Relaxed crystal structures

Na2MnSnSe4 (I-4), relaxed in r2SCAN:
{"group": "I-4", "cell": {"a": 6.767, "c": 10.195}, "sites": [["Na", "2a", 0, 0, 0], ["Na", "2c", 0, 0.5, 0.25], ["Mn", "2b", 0, 0, 0.5], ["Sn", "2d", 0, 0.5, 0.75], ["Se", "8g", 0.2048, 0.2563, 0.6178]]}

MnSe (P4/nmm), relaxed in r2SCAN:
{"group": "P4/nmm", "origin": 2, "cell": {"a": 4.225, "c": 5.547}, "sites": [["Mn", "2a", 0.75, 0.25, 0], ["Se", "2c", 0.25, 0.25, 0.2518]]}

Mn2SnSe4 (C2/m), relaxed in r2SCAN:
{"group": "C2/m", "cell": {"a": 12.813, "b": 4.051, "c": 6.858, "beta": 103.27}, "sites": [["Sn", "2a", 0, 0, 0], ["Mn", "4i", 0.6832, 0, 0.6047], ["Se", "4i", 0.6312, 0, 0.9362], ["Se", "4i", 0.1197, 0, 0.3942]]}

Mn4SnSe2 (I4/mmm), relaxed in r2SCAN:
{"group": "I4/mmm", "cell": {"a": 4.363, "c": 17.014}, "sites": [["Sn", "2a", 0, 0, 0], ["Mn", "8g", 0, 0.5, 0.0987], ["Se", "4e", 0, 0, 0.324]]}

Mn5Se6 (R-3m), relaxed in r2SCAN:
{"group": "R-3m", "cell": {"a": 3.782, "c": 54.694}, "sites": [["Mn", "3a", 0, 0, 0], ["Mn", "6c", 0, 0, 0.0576], ["Mn", "6c", 0, 0, 0.116], ["Se", "6c", 0, 0, 0.3621], ["Se", "6c", 0, 0, 0.2469], ["Se", "6c", 0, 0, 0.4736]]}

MnSn2Se3 (P21/m), relaxed in r2SCAN:
{"group": "P2_1/m", "cell": {"a": 4.4, "b": 4.219, "c": 18.313, "beta": 82.39}, "sites": [["Mn", "2e", 0.2479, 0.25, 0.0032], ["Se", "2e", 0.7083, 0.25, 0.0748], ["Sn", "2e", 1.0453, 0.25, 0.2556], ["Se", "2e", 0.6157, 0.75, 0.2696], ["Se", "2e", 1.0429, 0.25, 0.4039], ["Sn", "2e", 0.4536, 0.75, 0.4187]]}
